Relaxed structures: Pm-3m Ca3PN(100) on Pm-3m BaSnO3(100)

4 cells of Ca3PN(100) on 5 of BaSnO3(100), with [010] along [012]; the film is strained by −1.9% and −1.9% in the plane and +0.8% along its normal. The learned potential PET-MAD placed the film on the substrate, for up to three pairs of terminations. DFT then relaxed up to 6 Å on each side of the interface, with the rest of the substrate held and the rest of the film rigid, and the same atoms of each slab alone.

The strained slab of Pm-3m Ca3PN(100) alone (60 Ca, 20 N and 20 P atoms), relaxed in r2SCAN+rVV10:
100
Lattice="4.1233 8.2465 0 -8.2465 4.1233 0 0 0 38.4" pbc="T T F"
Ca -3.942 2.092 7.409
Ca -8.077 4.132 7.46
N 1.939 8.717 7.505
N -2.171 10.773 7.506
Ca 1.003 6.825 7.834
Ca -3.125 8.89 7.835
P -1.302 7.375 9.623
P -5.357 9.574 9.674
Ca -0.317 4.263 9.804
Ca -4.379 6.294 9.804
Ca 2.121 9.101 9.77
Ca -1.971 11.149 9.77
P -3.237 3.501 9.976
P -7.355 5.574 10.034
Ca 0.524 6.762 11.945
Ca -2.886 8.467 11.945
Ca -4.468 11.349 12.023
N -0.16 4.502 12.082
N -4.283 6.564 12.082
Ca -6.165 7.954 12.065
N 1.903 8.639 12.12
N -2.211 10.697 12.12
Ca -2.383 5.21 12.173
Ca 0.025 10.025 12.208
Ca -0.823 2.268 12.313
Ca -5.673 4.693 12.313
P -3.247 3.482 14.497
Ca -0.154 4.513 14.497
P -7.37 5.544 14.497
Ca -4.277 6.575 14.497
P -1.185 7.605 14.497
Ca 1.907 8.636 14.497
P -5.308 9.667 14.497
Ca -2.216 10.698 14.497
Ca -1.185 2.451 16.863
Ca -5.308 4.513 16.863
N -0.154 4.513 16.863
Ca -2.216 5.544 16.863
N -4.277 6.575 16.863
Ca 0.877 6.575 16.863
Ca -6.339 7.605 16.863
Ca -3.247 8.636 16.863
N 1.907 8.636 16.863
Ca -0.154 9.667 16.863
N -2.216 10.698 16.863
Ca -4.277 11.729 16.863
P -3.247 3.482 19.23
Ca -0.154 4.513 19.23
P -7.37 5.544 19.23
Ca -4.277 6.575 19.23
P -1.185 7.605 19.23
Ca 1.907 8.636 19.23
P -5.308 9.667 19.23
Ca -2.216 10.698 19.23
Ca -1.185 2.451 21.596
Ca -5.308 4.513 21.596
N -0.154 4.513 21.596
Ca -2.216 5.544 21.596
N -4.277 6.575 21.596
Ca 0.877 6.575 21.596
Ca -6.339 7.605 21.596
Ca -3.247 8.636 21.596
N 1.907 8.636 21.596
Ca -0.154 9.667 21.596
N -2.216 10.698 21.596
Ca -4.277 11.729 21.596
P -3.247 3.482 23.962
Ca -0.154 4.513 23.962
P -7.37 5.544 23.962
Ca -4.277 6.575 23.962
P -1.185 7.605 23.962
Ca 1.907 8.636 23.962
P -5.308 9.667 23.962
Ca -2.216 10.698 23.962
Ca 0.875 6.575 26.066
Ca -3.248 8.637 26.066
N -0.153 4.515 26.298
Ca -2.24 5.494 26.321
N -4.276 6.577 26.298
Ca -6.364 7.556 26.321
Ca -0.139 9.698 26.331
Ca -4.262 11.759 26.331
N 1.902 8.625 26.363
N -2.221 10.687 26.363
Ca -1.182 2.459 26.553
Ca -5.306 4.521 26.553
P -1.17 7.632 28.343
P -5.294 9.694 28.343
Ca 0.09 4.996 28.642
Ca -4.034 7.058 28.642
P -3.31 3.366 28.683
P -7.433 5.428 28.683
Ca 1.761 8.342 28.651
Ca -2.362 10.404 28.651
Ca -1.041 2.754 30.575
Ca -5.164 4.816 30.575
N -0.098 4.631 30.893
N -4.221 6.692 30.893
Ca -1.86 6.256 30.978
Ca -5.984 8.318 30.978

The interface (25 Ba, 60 Ca, 20 N, 75 O, 20 P and 25 Sn atoms), relaxed in r2SCAN+rVV10:
225
Lattice="4.1233 8.2465 0 -8.2465 4.1233 0 0 0 57.6" pbc="T T F"
O -2.065 2.06 6.95
O -6.188 6.183 6.95
O -2.065 6.183 6.95
O 2.059 6.183 6.95
O -2.065 10.307 6.95
Ba -8.245 4.122 7.074
Ba -4.122 4.122 7.074
Ba 0.001 4.122 7.074
Ba -4.122 8.245 7.074
Ba 0.001 8.245 7.074
Sn -2.063 2.059 8.989
O 0 2.06 9.011
O -6.184 4.122 9.011
O -2.061 4.122 9.011
Sn -6.186 6.183 8.989
O -4.123 6.183 9.011
Sn -2.063 6.183 8.989
O 0 6.183 9.011
Sn 2.061 6.183 8.989
O -6.184 8.245 9.011
O -2.061 8.245 9.011
O 2.062 8.245 9.011
O -4.123 10.307 9.011
Sn -2.063 10.306 8.989
O 0 10.307 9.011
O -2.063 2.062 11.06
Ba -4.126 4.12 11.089
Ba -0.003 4.12 11.089
O -6.186 6.185 11.06
O -2.063 6.185 11.06
O 2.061 6.185 11.06
Ba -4.126 8.244 11.089
Ba -0.002 8.244 11.089
Ba 4.121 8.244 11.089
O -2.063 10.309 11.06
O -4.123 2.062 13.123
Sn -2.062 2.062 13.123
O 0 2.062 13.123
O -6.185 4.123 13.123
O -2.062 4.123 13.123
O 2.062 4.123 13.123
Sn -6.185 6.185 13.123
O -4.123 6.185 13.123
Sn -2.062 6.185 13.123
O 0 6.185 13.123
Sn 2.062 6.185 13.123
O -2.062 8.247 13.123
O 2.062 8.246 13.123
O -4.123 10.308 13.123
Sn -2.062 10.308 13.123
Ba 0 0 15.185
O -2.062 2.062 15.185
Ba -4.123 4.123 15.185
Ba 0 4.123 15.185
O -6.185 6.185 15.185
O -2.062 6.185 15.185
O 2.062 6.185 15.185
Ba -4.123 8.246 15.185
Ba 0 8.246 15.185
O -2.062 10.308 15.185
O -4.123 2.062 17.247
Sn -2.062 2.062 17.247
O 0 2.062 17.247
O -6.185 4.123 17.247
O -2.062 4.123 17.247
O 2.062 4.123 17.247
Sn -6.185 6.185 17.247
O -4.123 6.185 17.247
Sn -2.062 6.185 17.247
O 0 6.185 17.247
Sn 2.062 6.185 17.247
O -2.062 8.247 17.247
O 2.062 8.246 17.247
O -4.123 10.308 17.247
Sn -2.062 10.308 17.247
Ba 0 0 19.308
O -2.062 2.062 19.308
Ba -4.123 4.123 19.308
Ba 0 4.123 19.308
O -6.185 6.185 19.308
O -2.062 6.185 19.308
O 2.062 6.185 19.308
Ba -4.123 8.246 19.308
Ba 0 8.246 19.308
O -2.062 10.308 19.308
O -2.072 4.121 21.288
O 2.059 4.125 21.301
O 0.037 2.049 21.395
Sn -2.039 2.066 21.392
O -6.133 4.133 21.372
Sn -6.162 6.208 21.356
O -4.12 6.198 21.357
Sn -2.081 6.156 21.376
O -0.033 6.199 21.398
Sn 2.037 6.188 21.377
O -2.102 8.233 21.386
O 2.064 8.251 21.401
O -4.125 10.329 21.373
Sn -2.061 10.307 21.36
O 0 10.28 21.403
O -1.978 2.348 23.428
Ba -4.109 4.041 23.39
Ba -8.111 4.142 23.353
O 1.992 5.943 23.409
Ba -0.136 8.228 23.376
Ba -4.148 8.332 23.353
O -2.092 10.318 23.447
Ba -0.004 4.125 23.537
O -2.158 6.027 23.514
O -6.042 6.274 23.477
O 2.065 8.28 24.599
O -4.127 2.077 25.333
Sn 2.042 6.442 25.424
O -2.343 8.133 25.361
O -4.157 10.491 25.447
Sn -2.053 1.859 25.476
Sn -6.09 6.29 25.512
Sn -2.063 10.168 25.544
O 0.088 1.947 25.627
O -5.982 4.229 25.597
Sn -2.07 6.121 25.597
O -0.026 6.051 25.669
O -6.027 8.34 25.709
O -2.167 4.013 25.822
O -4.061 6.135 26.464
Ca -4.101 3.684 27.052
Ca -7.774 4.277 27.124
Ca -4.31 8.444 27.249
P 1.8 8.261 27.526
P -2.324 10.224 27.996
Ca 0.52 5.591 28.077
N -5.682 8.926 29.147
Ca -1.407 2.083 29.325
Ca -0.438 8.732 29.293
N -3.401 3.298 29.375
N -7.553 5.014 29.426
Ca -2.995 5.609 29.442
N -1.031 6.564 29.372
Ca 3.425 6.911 29.556
Ca -6.482 6.976 29.948
Ca -5.634 3.654 29.985
Ca -0.815 6.554 31.632
Ca -3.207 2.847 31.791
Ca -5.133 8.916 31.754
Ca -7.688 4.85 31.867
P -4.479 5.841 31.995
P 1.873 7.988 31.988
P -0.208 3.656 32.09
P -2.312 10.06 32.056
Ca -1.218 1.711 34.173
N -3.28 2.742 34.173
Ca -5.342 3.773 34.173
N -7.403 4.803 34.173
Ca -2.249 4.803 34.173
Ca 0.843 5.834 34.173
Ca -6.373 6.865 34.173
N -1.218 6.865 34.173
Ca -3.28 7.896 34.173
N -5.342 8.927 34.173
Ca -0.188 8.927 34.173
Ca -4.311 10.988 34.173
Ca -3.28 2.742 36.539
P -0.188 3.773 36.539
Ca -7.403 4.803 36.539
P -4.311 5.834 36.539
Ca -1.218 6.865 36.539
P 1.874 7.896 36.539
Ca -5.342 8.927 36.539
P -2.249 9.958 36.539
Ca -1.218 1.711 38.905
N -3.28 2.742 38.905
Ca -5.342 3.773 38.905
N -7.403 4.803 38.905
Ca -2.249 4.803 38.905
Ca 0.843 5.834 38.905
Ca -6.373 6.865 38.905
N -1.218 6.865 38.905
Ca -3.28 7.896 38.905
N -5.342 8.927 38.905
Ca -0.188 8.927 38.905
Ca -4.311 10.988 38.905
Ca -3.28 2.742 41.272
P -0.188 3.773 41.272
Ca -7.403 4.803 41.272
P -4.311 5.834 41.272
Ca -1.218 6.865 41.272
P 1.874 7.896 41.272
Ca -5.342 8.927 41.272
P -2.249 9.958 41.272
Ca -1.218 1.711 43.638
N -3.28 2.742 43.638
Ca -5.342 3.773 43.638
N -7.403 4.803 43.638
Ca -2.249 4.803 43.638
Ca 0.843 5.834 43.638
Ca -6.373 6.865 43.638
N -1.218 6.865 43.638
Ca -3.28 7.896 43.638
N -5.342 8.927 43.638
Ca -0.188 8.927 43.638
Ca -4.311 10.988 43.638
P -0.163 3.823 45.845
P -4.286 5.884 45.845
Ca -1.283 6.738 45.948
P 1.829 7.808 45.852
Ca -5.407 8.8 45.948
P -2.294 9.869 45.852
Ca -3.184 2.931 46.079
Ca -7.307 4.992 46.079
Ca -0.172 8.964 47.773
Ca -4.295 11.026 47.773
Ca 0.779 5.705 48.136
Ca -3.344 7.766 48.136
N -3.325 2.649 48.427
N -7.448 4.711 48.427
N -1.15 6.997 48.42
N -5.274 9.058 48.42
Ca -2.297 4.703 48.576
Ca -6.42 6.765 48.576
Ca -1.198 1.745 49.182
Ca -5.321 3.806 49.182
P -0.02 4.107 50.362
P -4.143 6.168 50.362
Ca -1.358 6.593 50.692
Ca -5.481 8.655 50.692

The strained slab of Pm-3m Ca3PN(100) alone (60 Ca, 20 N and 20 P atoms), relaxed in r2SCAN+rVV10:
100
Lattice="4.1233 8.2465 0 -8.2465 4.1233 0 0 0 38.4" pbc="T T F"
Ca -3.415 2.43 7.371
Ca -7.538 4.492 7.371
P 2.058 8.221 7.722
P -2.065 10.283 7.721
Ca 0.902 5.91 8.994
Ca -3.221 7.971 8.993
Ca -0.209 8.84 9.536
Ca -4.333 10.901 9.536
N -3.197 2.866 9.62
N -7.32 4.928 9.62
N -1.239 6.783 9.686
N -5.361 8.845 9.686
Ca -1.266 1.573 9.936
Ca -5.39 3.634 9.937
Ca -2.213 4.833 10.28
Ca -6.336 6.894 10.28
Ca -1.114 7.037 12.041
Ca -5.236 9.098 12.041
Ca -3.319 2.622 12.165
P -0.22 3.665 12.206
Ca -7.443 4.684 12.165
P -4.343 5.727 12.206
P 1.916 7.939 12.199
P -2.207 10 12.199
Ca -1.202 1.705 14.467
N -3.263 2.736 14.467
Ca -5.325 3.767 14.467
N -7.386 4.797 14.467
Ca -2.232 4.797 14.467
Ca 0.86 5.828 14.467
Ca -6.356 6.859 14.467
N -1.202 6.859 14.467
Ca -3.263 7.89 14.467
N -5.325 8.921 14.467
Ca -0.171 8.921 14.467
Ca -4.294 10.982 14.467
Ca -3.263 2.736 16.833
P -0.171 3.767 16.833
Ca -7.386 4.797 16.833
P -4.294 5.828 16.833
Ca -1.202 6.859 16.833
P 1.891 7.89 16.833
Ca -5.325 8.921 16.833
P -2.232 9.951 16.833
Ca -1.202 1.705 19.2
N -3.263 2.736 19.2
Ca -5.325 3.767 19.2
N -7.386 4.797 19.2
Ca -2.232 4.797 19.2
Ca 0.86 5.828 19.2
Ca -6.356 6.859 19.2
N -1.202 6.859 19.2
Ca -3.263 7.89 19.2
N -5.325 8.921 19.2
Ca -0.171 8.921 19.2
Ca -4.294 10.982 19.2
Ca -3.263 2.736 21.566
P -0.171 3.767 21.566
Ca -7.386 4.797 21.566
P -4.294 5.828 21.566
Ca -1.202 6.859 21.566
P 1.891 7.89 21.566
Ca -5.325 8.921 21.566
P -2.232 9.951 21.566
Ca -1.202 1.705 23.932
N -3.263 2.736 23.932
Ca -5.325 3.767 23.932
N -7.386 4.797 23.932
Ca -2.232 4.797 23.932
Ca 0.86 5.828 23.932
Ca -6.356 6.859 23.932
N -1.202 6.859 23.932
Ca -3.263 7.89 23.932
N -5.325 8.921 23.932
Ca -0.171 8.921 23.932
Ca -4.294 10.982 23.932
P -0.146 3.816 26.139
P -4.269 5.878 26.139
P 1.846 7.801 26.146
P -2.277 9.863 26.146
Ca -1.266 6.732 26.242
Ca -5.39 8.794 26.242
Ca -3.167 2.925 26.373
Ca -7.29 4.986 26.373
Ca -0.155 8.958 28.067
Ca -4.278 11.02 28.067
Ca 0.796 5.698 28.43
Ca -3.327 7.76 28.43
N -3.308 2.643 28.721
N -7.431 4.705 28.721
N -1.133 6.99 28.714
N -5.257 9.052 28.714
Ca -2.28 4.697 28.87
Ca -6.403 6.759 28.87
Ca -1.181 1.738 29.476
Ca -5.304 3.8 29.476
P -0.003 4.101 30.656
P -4.126 6.162 30.656
Ca -1.341 6.587 30.986
Ca -5.464 8.649 30.986
